Relaxed crystal structures

Sr5Ni2Sn (I4/mcm), relaxed in r2SCAN:
{"group": "I4/mcm", "cell": {"a": 8.207, "c": 15.481}, "sites": [["Sr", "16l", 0.1749, 0.6749, 0.1355], ["Sr", "4c", 0, 0, 0], ["Sn", "4a", 0, 0, 0.25], ["Ni", "8h", 0.4014, 0.9014, 0]]}

Sr7NiSn (I4/mmm), relaxed in r2SCAN:
{"group": "I4/mmm", "cell": {"a": 9.297, "c": 18.694}, "sites": [["Ni", "4e", 0, 0, 0.0618], ["Sr", "8h", 0.2329, 0.2329, 0], ["Sr", "16n", 0, 0.2947, 0.1633], ["Sr", "4e", 0, 0, 0.3506], ["Sn", "4c", 0, 0.5, 0]]}

Sr8NiSn (I4/mmm), no spin, relaxed in r2SCAN:
{"group": "I4/mmm", "cell": {"a": 12.431, "c": 13.165}, "sites": [["Ni", "4e", 0, 0, 0.0813], ["Sn", "4c", 0, 0.5, 0], ["Sr", "8i", 0.2308, 0, 0], ["Sr", "4e", 0, 0, 0.2801], ["Sr", "8j", 0.2558, 0.5, 0], ["Sr", "4d", 0, 0.5, 0.25], ["Sr", "8f", 0.25, 0.25, 0.25]]}

Ba6NiZnSn (Immm), relaxed in r2SCAN:
{"group": "Immm", "cell": {"a": 10.768, "b": 11.853, "c": 11.784}, "sites": [["Ba", "8n", 0.2894, 0.1691, 0], ["Ba", "8m", 0.3156, 0, 0.3272], ["Ba", "8l", 0, 0.1811, 0.243], ["Ni", "4j", 0.5, 0, 0.0966], ["Zn", "4g", 0, 0.3328, 0], ["Sn", "2c", 0.5, 0.5, 0], ["Sn", "2a", 0, 0, 0]]}

Ba6NiHgSn (Immm), relaxed in r2SCAN:
{"group": "Immm", "cell": {"a": 10.764, "b": 12.066, "c": 11.663}, "sites": [["Ba", "8n", 0.2884, 0.1674, 0], ["Ba", "8m", 0.3082, 0, 0.3248], ["Ba", "8l", 0, 0.1822, 0.2463], ["Ni", "4j", 0.5, 0, 0.0972], ["Hg", "4g", 0, 0.3335, 0], ["Sn", "2c", 0.5, 0.5, 0], ["Sn", "2a", 0, 0, 0]]}

Ba6NiHgSn (Immm), no spin, relaxed in r2SCAN:
{"group": "Immm", "cell": {"a": 11.157, "b": 11.306, "c": 12.133}, "sites": [["Ba", "8n", 0.2876, 0.1797, 0], ["Ba", "8m", 0.313, 0, 0.3057], ["Ba", "8l", 0, 0.1891, 0.2362], ["Ni", "4j", 0.5, 0, 0.0932], ["Sn", "4g", 0, 0.3635, 0], ["Hg", "2c", 0.5, 0.5, 0], ["Hg", "2a", 0, 0, 0]]}

Sr6NiCdSn (Immm), relaxed in r2SCAN:
{"group": "Immm", "cell": {"a": 10.521, "b": 11.199, "c": 11.339}, "sites": [["Sr", "8n", 0.291, 0.1723, 0], ["Sr", "8m", 0.3094, 0, 0.3219], ["Sr", "8l", 0, 0.1862, 0.251], ["Ni", "4j", 0.5, 0, 0.1009], ["Cd", "4g", 0, 0.3285, 0], ["Sn", "2c", 0.5, 0.5, 0], ["Sn", "2a", 0, 0, 0]]}

Ca6MgNiSn (Immm), relaxed in r2SCAN:
{"group": "Immm", "cell": {"a": 10.038, "b": 10.252, "c": 10.817}, "sites": [["Ca", "8n", 0.2952, 0.1762, 0], ["Ca", "8m", 0.3014, 0, 0.3089], ["Ca", "8l", 0, 0.1933, 0.2574], ["Ni", "4j", 0.5, 0, 0.1068], ["Mg", "4g", 0, 0.337, 0], ["Sn", "2c", 0.5, 0.5, 0], ["Sn", "2a", 0, 0, 0]]}

Ba6NiSnGe (Immm), relaxed in PBE:
{"group": "Immm", "cell": {"a": 10.701, "b": 11.595, "c": 11.94}, "sites": [["Ba", "8n", 0.2879, 0.1742, 0], ["Ba", "8m", 0.3188, 0, 0.3338], ["Ba", "8l", 0, 0.1867, 0.2396], ["Ni", "4j", 0.5, 0, 0.0982], ["Ge", "4g", 0, 0.3283, 0], ["Sn", "2c", 0.5, 0.5, 0], ["Sn", "2a", 0, 0, 0]]}

Sr6NiZnSn (Immm), relaxed in r2SCAN:
{"group": "Immm", "cell": {"a": 10.411, "b": 11.104, "c": 11.215}, "sites": [["Sr", "8n", 0.2897, 0.1739, 0], ["Sr", "8m", 0.3106, 0, 0.3261], ["Sr", "8l", 0, 0.1884, 0.2465], ["Ni", "4j", 0.5, 0, 0.1022], ["Zn", "4g", 0, 0.3299, 0], ["Sn", "2c", 0.5, 0.5, 0], ["Sn", "2a", 0, 0, 0]]}

Sr6NiGaSn (Immm), relaxed in PBE:
{"group": "Immm", "cell": {"a": 10.394, "b": 10.983, "c": 11.452}, "sites": [["Sr", "8n", 0.2887, 0.176, 0], ["Sr", "8m", 0.3154, 0, 0.3281], ["Sr", "8l", 0, 0.1888, 0.2457], ["Ni", "4j", 0.5, 0, 0.1028], ["Ga", "4g", 0, 0.3269, 0], ["Sn", "2c", 0.5, 0.5, 0], ["Sn", "2a", 0, 0, 0]]}

Ca6NiCdSn (Immm), relaxed in r2SCAN:
{"group": "Immm", "cell": {"a": 9.914, "b": 10.34, "c": 10.66}, "sites": [["Ca", "8n", 0.2925, 0.1752, 0], ["Ca", "8m", 0.3052, 0, 0.3177], ["Ca", "8l", 0, 0.1928, 0.2534], ["Ni", "4j", 0.5, 0, 0.1083], ["Cd", "4g", 0, 0.334, 0], ["Sn", "2c", 0.5, 0.5, 0], ["Sn", "2a", 0, 0, 0]]}

La6NiCdSn (Immm), relaxed in r2SCAN:
{"group": "Immm", "cell": {"a": 9.649, "b": 10.087, "c": 11.656}, "sites": [["La", "8n", 0.303, 0.181, 0], ["La", "8m", 0.308, 0, 0.297], ["La", "8l", 0, 0.1861, 0.243], ["Ni", "4j", 0.5, 0, 0.1175], ["Cd", "4g", 0, 0.35, 0], ["Sn", "2c", 0.5, 0.5, 0], ["Sn", "2a", 0, 0, 0]]}

Ce2Ni2Sn (Immm), relaxed in PBE:
{"group": "Immm", "cell": {"a": 4.348, "b": 5.797, "c": 8.278}, "sites": [["Ce", "4j", 0.5, 0, 0.298], ["Ni", "4h", 0, 0.2116, 0.5], ["Sn", "2a", 0, 0, 0]]}
